Relaxed structures: P6/mmm CoSn(10-10) on Fm-3m TaN(100)

4 cells of CoSn(10-10) on 9 of TaN(100), with [1-213] along [01-3]; the film is strained by +3.9% and −4.5% in the plane and +0.6% along its normal. The learned potential PET-MAD placed the film on the substrate, for up to three pairs of terminations. DFT then relaxed up to 6 Å on each side of the interface, with the rest of the substrate held and the rest of the film rigid, and the same atoms of each slab alone.

The interface (36 Co, 54 N, 36 Sn and 54 Ta atoms), relaxed in r2SCAN+rVV10:
180
Lattice="3.1032 6.2063 0 -12.4126 3.1032 0 0 0 40.32" pbc="T T F"
N -9.587 3.003 7.178
N -6.484 3.003 7.178
N -3.381 3.003 7.178
N -0.277 3.003 7.178
N -9.587 6.106 7.178
N -6.484 6.106 7.178
N -3.381 6.106 7.178
N -0.277 6.106 7.178
N 2.826 6.106 7.178
Ta -4.934 1.448 7.539
Ta -1.831 1.448 7.539
Ta -11.14 4.551 7.539
Ta -8.037 4.551 7.539
Ta -4.934 4.551 7.539
Ta -1.831 4.551 7.539
Ta 1.272 4.551 7.539
Ta -8.037 7.654 7.539
Ta -4.934 7.654 7.539
Ta -9.547 3.025 9.464
Ta -6.444 3.025 9.464
Ta -3.341 3.025 9.464
Ta -0.238 3.025 9.464
Ta -9.547 6.128 9.464
Ta -6.444 6.128 9.464
Ta -3.341 6.128 9.464
Ta -0.238 6.128 9.464
Ta 2.865 6.128 9.464
N -4.892 1.476 9.715
N -1.789 1.476 9.715
N -11.098 4.58 9.715
N -7.995 4.58 9.715
N -4.892 4.579 9.715
N -1.789 4.579 9.715
N 1.314 4.579 9.715
N -7.995 7.683 9.715
N -4.892 7.683 9.715
N -9.61 3.01 11.719
N -6.507 3.01 11.719
N -3.404 3.01 11.719
N -0.301 3.01 11.719
N -9.61 6.114 11.719
N -6.507 6.114 11.719
N -3.404 6.114 11.719
N -0.301 6.114 11.719
N 2.802 6.114 11.719
Ta -4.947 1.462 11.93
Ta -1.844 1.462 11.93
Ta -11.154 4.565 11.93
Ta -8.05 4.565 11.93
Ta -4.947 4.565 11.93
Ta -1.844 4.565 11.93
Ta 1.259 4.565 11.93
Ta -8.05 7.668 11.93
Ta -4.947 7.668 11.93
Ta -0.149 3.013 13.94
Ta -9.531 3.068 13.919
Ta -6.343 3.118 13.913
Ta -3.304 3.099 13.924
Ta -9.553 6.14 13.913
Ta -6.39 6.173 13.935
Ta -0.251 6.248 13.944
Ta 2.972 6.196 13.907
Ta -3.201 6.264 13.897
N -1.706 4.599 14.147
N 1.334 4.678 14.131
N -1.739 1.52 14.171
N -7.951 4.617 14.168
N -4.778 4.704 14.167
N -7.975 7.678 14.163
N -4.825 7.757 14.152
N -4.828 1.604 14.313
N -11.038 4.601 14.311
N -3.326 6.216 16.137
N -9.511 2.972 16.171
N -3.283 3.065 16.232
N -0.204 3.058 16.19
N -6.415 3.168 16.172
N -9.482 6.136 16.166
N -6.398 6.185 16.193
N -0.2 6.205 16.196
N 2.92 6.178 16.196
Ta -1.733 1.475 16.387
Ta -8.059 4.567 16.439
Ta -4.857 4.634 16.393
Ta 1.39 4.554 16.358
Ta -1.798 4.712 16.365
Ta -7.998 7.742 16.397
Ta -4.752 7.766 16.434
Ta -4.931 1.571 16.546
Ta -11.005 4.595 16.54
N -1.576 4.623 18.393
N 1.207 4.627 18.396
Ta -3.261 6.089 18.437
Ta -9.545 6.186 18.45
Ta -0.219 0.06 18.46
Ta -3.253 3.004 18.494
Ta -9.609 3.108 18.489
Ta -6.267 3.095 18.495
N -7.829 4.655 18.504
N -4.931 4.736 18.505
N -7.883 7.648 18.487
N -4.966 7.713 18.48
N -1.755 1.52 18.558
N -4.731 1.365 18.759
N -11.215 4.803 18.757
Ta -6.417 6.204 19.109
Ta -0.202 3.219 19.241
Ta -0.181 6.091 19.2
Co -4.907 2.08 20.569
Co -10.984 4.2 20.58
Sn -2.627 3.844 21.135
Co -0.179 4.719 21.132
Sn -8.809 5.577 21.195
Sn 2.263 5.582 21.158
Sn -3.981 6.913 21.169
Co -6.393 6.239 21.303
Sn -5.784 3.979 21.996
Sn -6.995 8.508 21.986
Sn 0.517 2.698 22.364
Sn -0.898 6.71 22.388
Co -5.999 1.722 23.244
Co -3.756 2.964 23.247
Co -12.122 3.345 23.259
Co -9.909 4.559 23.254
Co -1.336 4.151 23.359
Co 0.963 5.253 23.361
Co -7.447 5.589 23.382
Co -5.345 6.908 23.376
Sn -1.737 1.6 23.979
Sn -7.947 3.146 23.995
Sn -3.408 5.438 23.994
Sn -9.383 7.064 23.993
Sn -4.86 2.369 25.52
Co -2.552 3.521 25.514
Sn -11.032 3.928 25.534
Co -8.733 5.076 25.525
Co 2.178 5.878 25.513
Co -4.056 7.426 25.527
Sn -0.188 4.7 25.568
Sn -6.393 6.252 25.582
Sn -1.738 1.597 27.026
Sn -7.945 3.148 27.026
Sn -3.29 5.476 27.026
Sn -9.496 7.027 27.026
Co -6.005 1.792 27.797
Co -3.679 2.955 27.797
Co -12.212 3.344 27.797
Co -1.351 4.12 27.797
Co -9.885 4.507 27.797
Co 0.976 5.282 27.797
Co -7.557 5.671 27.797
Co -5.23 6.834 27.797
Sn 0.59 2.762 28.604
Sn -5.617 4.313 28.604
Sn -0.962 6.641 28.604
Sn -7.168 8.192 28.604
Sn -2.516 3.531 30.007
Sn -8.722 5.082 30.007
Sn 2.139 5.858 30.007
Sn -4.067 7.41 30.007
Co -4.844 2.371 30.096
Co -11.051 3.923 30.096
Co -0.189 4.699 30.096
Co -6.396 6.25 30.096
Sn 0.587 2.76 31.706
Sn -5.62 4.311 31.706
Sn -0.965 6.639 31.706
Sn -7.171 8.19 31.706
Co 0.115 0.234 32.208
Co -6.091 1.785 32.208
Co -3.598 2.957 32.208
Co -1.436 4.113 32.208
Co -9.805 4.509 32.208
Co 1.056 5.285 32.208
Co -7.643 5.664 32.208
Co -5.15 6.836 32.208
Sn -1.742 1.596 33.188
Sn -7.948 3.148 33.188
Sn -3.293 5.475 33.188
Sn -9.5 7.027 33.188

The slab of Fm-3m TaN(100) alone (54 N and 54 Ta atoms), relaxed in r2SCAN+rVV10:
108
Lattice="3.1032 6.2063 0 -12.4126 3.1032 0 0 0 25.6" pbc="T T F"
N -9.587 3.003 7.036
N -6.484 3.003 7.036
N -3.381 3.003 7.036
N -0.277 3.003 7.036
N -9.587 6.106 7.036
N -6.484 6.106 7.036
N -3.381 6.106 7.036
N -0.277 6.106 7.036
N 2.826 6.106 7.036
Ta -4.934 1.448 7.397
Ta -1.831 1.448 7.397
Ta -11.14 4.551 7.397
Ta -8.037 4.551 7.397
Ta -4.934 4.551 7.397
Ta -1.831 4.551 7.397
Ta 1.272 4.551 7.397
Ta -8.037 7.654 7.397
Ta -4.934 7.654 7.397
Ta -9.547 3.025 9.323
Ta -6.444 3.025 9.323
Ta -3.341 3.025 9.323
Ta -0.238 3.025 9.323
Ta -9.547 6.128 9.323
Ta -6.444 6.128 9.323
Ta -3.341 6.128 9.323
Ta -0.238 6.128 9.323
Ta 2.865 6.128 9.323
N -4.892 1.476 9.574
N -1.789 1.476 9.574
N -11.098 4.58 9.574
N -7.995 4.58 9.574
N -4.892 4.579 9.574
N -1.789 4.579 9.574
N 1.314 4.579 9.574
N -7.995 7.683 9.574
N -4.892 7.683 9.574
N -9.61 3.01 11.578
N -6.507 3.01 11.578
N -3.404 3.01 11.578
N -0.301 3.01 11.578
N -9.61 6.114 11.578
N -6.507 6.114 11.578
N -3.404 6.114 11.578
N -0.301 6.114 11.578
N 2.802 6.114 11.578
Ta -4.947 1.462 11.789
Ta -1.844 1.462 11.789
Ta -11.154 4.565 11.789
Ta -8.05 4.565 11.789
Ta -4.947 4.565 11.789
Ta -1.844 4.565 11.789
Ta 1.259 4.565 11.789
Ta -8.05 7.668 11.789
Ta -4.947 7.668 11.789
Ta -3.142 3.26 13.749
Ta -9.337 6.361 13.748
Ta -0.04 0.163 13.752
Ta -9.349 3.265 13.754
Ta -6.237 3.259 13.756
Ta -0.042 3.269 13.76
Ta -6.248 6.364 13.758
Ta -3.142 6.375 13.75
Ta -0.031 6.356 13.756
N -4.692 1.703 14.039
N -1.597 1.707 14.048
N -10.905 4.812 14.041
N -7.798 4.804 14.045
N -4.696 4.812 14.043
N -1.6 4.811 14.041
N 1.517 4.804 14.047
N -7.804 7.915 14.04
N -4.7 7.913 14.048
N -0.104 0.108 16.032
N -9.443 3.162 16.027
N -6.306 3.197 16.04
N -3.23 3.17 16.018
N -0.113 3.194 16.046
N -9.425 6.281 16.017
N -6.326 6.279 16.042
N -3.217 6.308 16.024
N -0.123 6.257 16.036
Ta -4.758 1.629 16.244
Ta -1.685 1.63 16.247
Ta -10.953 4.744 16.246
Ta -7.896 4.726 16.245
Ta -4.74 4.742 16.246
Ta -1.702 4.73 16.242
Ta 1.468 4.745 16.249
Ta -7.895 7.829 16.242
Ta -4.765 7.85 16.248
Ta -0.07 0.148 18.179
Ta -9.341 3.231 18.177
Ta -6.275 3.245 18.179
Ta -3.143 3.236 18.175
Ta -0.047 3.242 18.179
Ta -9.374 6.342 18.175
Ta -6.235 6.35 18.178
Ta -3.175 6.349 18.177
Ta -0.027 6.338 18.178
N -4.711 1.679 18.534
N -1.606 4.806 18.54
N -7.818 7.897 18.531
N -1.606 1.7 18.581
N -10.917 4.772 18.553
N -7.81 4.81 18.556
N -4.713 4.771 18.566
N 1.498 4.778 18.585
N -4.706 7.895 18.595

The strained slab of P6/mmm CoSn(10-10) alone (36 Co and 36 Sn atoms), relaxed in r2SCAN+rVV10:
72
Lattice="3.1032 6.2063 0 -12.4126 3.1032 0 0 0 25.6" pbc="T T F"
Co -4.906 2.343 6.737
Sn -2.577 3.505 6.742
Co -11.112 3.895 6.737
Co -0.251 4.671 6.737
Sn -8.783 5.057 6.742
Sn 2.078 5.832 6.742
Co -6.457 6.222 6.737
Sn -4.129 7.384 6.742
Sn 0.525 2.731 8.009
Sn -5.681 4.283 8.009
Sn -1.026 6.61 8.009
Sn -7.233 8.162 8.009
Co -6.035 1.763 8.977
Co -3.775 2.925 8.977
Co -12.241 3.315 8.977
Co -1.38 4.09 8.977
Co -9.981 4.476 8.977
Co 0.88 5.252 8.977
Co -7.587 5.642 8.977
Co -5.326 6.804 8.977
Sn -1.802 1.568 9.67
Sn -8.008 3.12 9.67
Sn -3.354 5.447 9.67
Sn -9.56 6.999 9.67
Sn -4.904 2.343 11.227
Co -2.578 3.508 11.213
Sn -11.11 3.895 11.227
Sn -0.249 4.67 11.227
Co -8.784 5.06 11.213
Co 2.077 5.836 11.213
Sn -6.456 6.222 11.227
Co -4.13 7.387 11.213
Sn -1.801 1.57 12.711
Sn -8.007 3.121 12.711
Sn -3.352 5.449 12.711
Sn -9.559 7 12.711
Co -6.068 1.765 13.482
Co -3.741 2.928 13.481
Co -12.274 3.317 13.482
Co -1.413 4.093 13.482
Co -9.947 4.48 13.481
Co 0.914 5.255 13.481
Co -7.619 5.644 13.482
Co -5.293 6.807 13.481
Sn 0.527 2.735 14.289
Sn -5.679 4.286 14.289
Sn -1.024 6.614 14.289
Sn -7.231 8.165 14.289
Sn -2.578 3.504 15.691
Sn -8.784 5.055 15.691
Sn 2.077 5.831 15.691
Sn -4.13 7.383 15.691
Co -4.907 2.344 15.78
Co -11.113 3.896 15.78
Co -0.252 4.672 15.78
Co -6.458 6.223 15.78
Sn 0.524 2.733 17.391
Sn -5.682 4.284 17.391
Sn -1.028 6.612 17.391
Sn -7.234 8.163 17.391
Co 0.053 0.207 17.893
Co -6.154 1.758 17.893
Co -3.661 2.93 17.892
Co -1.499 4.086 17.893
Co -9.867 4.482 17.892
Co 0.994 5.258 17.892
Co -7.705 5.637 17.893
Co -5.213 6.809 17.892
Sn -1.804 1.569 18.872
Sn -8.011 3.121 18.872
Sn -3.356 5.448 18.872
Sn -9.562 7 18.872

The interface (36 Co, 54 N, 36 Sn and 54 Ta atoms), relaxed in r2SCAN+rVV10:
180
Lattice="3.1032 6.2063 0 -12.4126 3.1032 0 0 0 40.32" pbc="T T F"
N -9.587 3.003 7.369
N -6.484 3.003 7.369
N -3.381 3.003 7.369
N -0.277 3.003 7.369
N -9.587 6.106 7.369
N -6.484 6.106 7.369
N -3.381 6.106 7.369
N -0.277 6.106 7.369
N 2.826 6.106 7.369
Ta -4.934 1.448 7.731
Ta -1.831 1.448 7.731
Ta -11.14 4.551 7.731
Ta -8.037 4.551 7.731
Ta -4.934 4.551 7.731
Ta -1.831 4.551 7.731
Ta 1.272 4.551 7.731
Ta -8.037 7.654 7.731
Ta -4.934 7.654 7.731
Ta -9.547 3.025 9.656
Ta -6.444 3.025 9.656
Ta -3.341 3.025 9.656
Ta -0.238 3.025 9.656
Ta -9.547 6.128 9.656
Ta -6.444 6.128 9.656
Ta -3.341 6.128 9.656
Ta -0.238 6.128 9.656
Ta 2.865 6.128 9.656
N -4.892 1.476 9.907
N -1.789 1.476 9.907
N -11.098 4.58 9.907
N -7.995 4.58 9.907
N -4.892 4.579 9.907
N -1.789 4.579 9.907
N 1.314 4.579 9.907
N -7.995 7.683 9.907
N -4.892 7.683 9.907
N -9.61 3.01 11.91
N -6.507 3.01 11.91
N -3.404 3.01 11.91
N -0.301 3.01 11.91
N -9.61 6.114 11.91
N -6.507 6.114 11.91
N -3.404 6.114 11.91
N -0.301 6.114 11.91
N 2.802 6.114 11.91
Ta -4.947 1.462 12.122
Ta -1.844 1.462 12.122
Ta -11.154 4.565 12.122
Ta -8.05 4.565 12.122
Ta -4.947 4.565 12.122
Ta -1.844 4.565 12.122
Ta 1.259 4.565 12.122
Ta -8.05 7.668 12.122
Ta -4.947 7.668 12.122
Ta -3.256 2.995 14.109
Ta -0.303 2.995 14.146
Ta -9.462 3.115 14.132
Ta -6.38 3.077 14.127
Ta 2.848 6.029 14.126
Ta -9.487 6.177 14.096
Ta -6.337 6.238 14.081
Ta -3.362 6.205 14.138
Ta -0.237 6.17 14.127
N 1.238 4.532 14.338
N -11.109 4.574 14.322
N -4.818 4.585 14.336
N -7.885 4.665 14.335
N -7.883 7.745 14.347
N -1.748 1.394 14.396
N -4.87 1.505 14.375
N -1.801 4.648 14.354
N -4.832 7.802 14.408
N -3.426 3.099 16.342
N -9.465 5.986 16.316
N -6.494 6.277 16.323
N -6.403 3.033 16.366
N -0.211 3.047 16.436
N -0.171 6.057 16.374
N -3.265 6.154 16.425
N 2.885 6.197 16.362
N -9.509 3.06 16.48
Ta 1.465 4.512 16.549
Ta -8.15 7.664 16.536
Ta -4.779 1.472 16.631
Ta -1.827 1.539 16.632
Ta -1.788 4.466 16.559
Ta -7.821 4.617 16.567
Ta -11.094 4.676 16.572
Ta -4.949 4.729 16.567
Ta -4.867 7.598 16.619
Ta -3.205 2.956 18.616
N -7.953 4.513 18.595
N -11.175 4.571 18.631
N -4.75 4.609 18.619
N 1.211 4.562 18.594
Ta -6.321 6.064 18.567
Ta -9.589 6.246 18.552
Ta -0.32 6.256 18.64
N -7.948 7.791 18.574
N -1.548 1.354 18.691
N -5.056 1.649 18.672
N -1.758 4.609 18.705
N -4.73 7.736 18.673
Ta -9.517 3.04 19.176
Ta -0.296 3.006 19.361
Ta -3.175 6.21 19.395
Ta -6.521 3.221 19.483
Ta -9.408 9.056 19.457
Sn -10.209 5.081 21.112
Sn -5.728 7.202 21.131
Sn -4.091 3.468 21.216
Sn 0.551 5.714 21.227
Co -1.507 7.029 21.383
Co -2.103 2.104 21.501
Co -8.311 3.448 21.517
Co -6.158 4.727 21.538
Co -9.78 7.563 21.497
Co -7.634 8.836 21.487
Co 0.154 3.224 21.634
Co -3.704 5.936 21.691
Sn -0.197 0.769 22.466
Sn -6.43 2.2 22.47
Sn -1.765 4.58 22.486
Sn -7.977 6.14 22.495
Sn -3.305 1.491 23.928
Sn -9.521 3.038 23.94
Co -7.214 4.17 23.922
Co -8.725 8.11 23.916
Co -0.998 2.642 23.96
Sn 1.35 3.842 23.978
Sn -4.87 5.336 23.992
Co -2.49 6.544 23.952
Sn -0.208 0.708 25.474
Sn -6.408 2.264 25.473
Sn -1.755 4.592 25.474
Sn -7.963 6.143 25.459
Co -2.145 2.068 26.222
Co 0.183 3.233 26.222
Co -8.352 3.62 26.222
Co -6.024 4.785 26.222
Co -3.697 5.947 26.222
Co -1.369 7.112 26.222
Co -9.903 7.499 26.222
Co -7.575 8.664 26.222
Sn -4.083 3.426 26.994
Sn -10.29 4.978 26.994
Sn 0.572 5.753 26.994
Sn -5.635 7.305 26.994
Co -3.309 1.484 28.486
Sn -0.981 2.645 28.476
Co -9.515 3.036 28.486
Co 1.346 3.812 28.486
Sn -7.188 4.197 28.476
Co -4.861 5.363 28.486
Sn -2.533 6.524 28.476
Sn -8.739 8.076 28.476
Sn -4.087 3.424 30.016
Sn -10.293 4.976 30.016
Sn 0.568 5.751 30.016
Sn -5.638 7.303 30.016
Co -2.116 2.068 30.729
Co 0.149 3.228 30.73
Co -8.323 3.619 30.729
Co -6.058 4.78 30.73
Co -3.668 5.947 30.729
Co -1.403 7.107 30.73
Co -9.874 7.498 30.729
Co -7.609 8.659 30.73
Sn -0.208 0.708 31.671
Sn -6.414 2.26 31.671
Sn -1.759 4.587 31.671
Sn -7.966 6.139 31.671
Sn -3.306 1.476 32.975
Co -0.982 2.647 32.956
Sn -9.512 3.028 32.975
Sn 1.349 3.804 32.975
Co -7.188 4.198 32.956
Sn -4.857 5.355 32.975
Co -2.534 6.526 32.956
Co -8.74 8.077 32.956

The strained slab of P6/mmm CoSn(10-10) alone (36 Co and 36 Sn atoms), relaxed in r2SCAN+rVV10:
72
Lattice="3.1032 6.2063 0 -12.4126 3.1032 0 0 0 25.6" pbc="T T F"
Sn -4.117 3.43 6.762
Sn -10.324 4.982 6.762
Sn 0.537 5.757 6.762
Sn -5.669 7.309 6.762
Co -2.282 2.05 7.724
Co 0.253 3.259 7.724
Co -8.488 3.601 7.724
Co -5.953 4.811 7.724
Co -3.833 5.929 7.724
Co -1.298 7.138 7.724
Co -10.04 7.48 7.724
Co -7.505 8.69 7.724
Sn -0.239 0.715 8.198
Sn -6.445 2.267 8.198
Sn -1.79 4.594 8.198
Sn -7.996 6.145 8.198
Co -1.014 2.655 9.791
Co -7.22 4.206 9.791
Co -2.565 6.533 9.791
Co -8.772 8.085 9.791
Sn -3.341 1.491 9.938
Sn -9.547 3.042 9.938
Sn 1.314 3.818 9.938
Sn -4.893 5.37 9.938
Sn -0.237 0.715 11.3
Sn -6.443 2.267 11.3
Sn -1.789 4.594 11.3
Sn -7.995 6.146 11.3
Co -2.178 2.073 12.118
Co 0.15 3.237 12.119
Co -8.384 3.624 12.118
Co -6.056 4.789 12.119
Co -3.729 5.952 12.118
Co -1.401 7.116 12.119
Co -9.935 7.503 12.118
Co -7.607 8.668 12.119
Sn -4.115 3.43 12.89
Sn -10.322 4.982 12.89
Sn 0.539 5.758 12.89
Sn -5.667 7.309 12.89
Co -3.341 1.489 14.383
Sn -1.014 2.649 14.372
Co -9.548 3.04 14.383
Co 1.313 3.816 14.383
Sn -7.22 4.201 14.372
Co -4.893 5.368 14.383
Sn -2.565 6.528 14.372
Sn -8.771 8.08 14.372
Sn -4.119 3.429 15.912
Sn -10.325 4.98 15.912
Sn 0.536 5.756 15.912
Sn -5.67 7.307 15.912
Co -2.148 2.072 16.625
Co 0.117 3.233 16.627
Co -8.355 3.624 16.625
Co -6.09 4.784 16.627
Co -3.7 5.951 16.625
Co -1.435 7.112 16.627
Co -9.906 7.503 16.625
Co -7.641 8.663 16.627
Sn -0.24 0.713 17.567
Sn -6.446 2.264 17.567
Sn -1.791 4.591 17.567
Sn -7.998 6.143 17.567
Sn -3.338 1.481 18.872
Co -1.014 2.651 18.852
Sn -9.544 3.032 18.872
Sn 1.317 3.808 18.872
Co -7.221 4.203 18.852
Sn -4.889 5.359 18.872
Co -2.566 6.53 18.852
Co -8.772 8.082 18.852
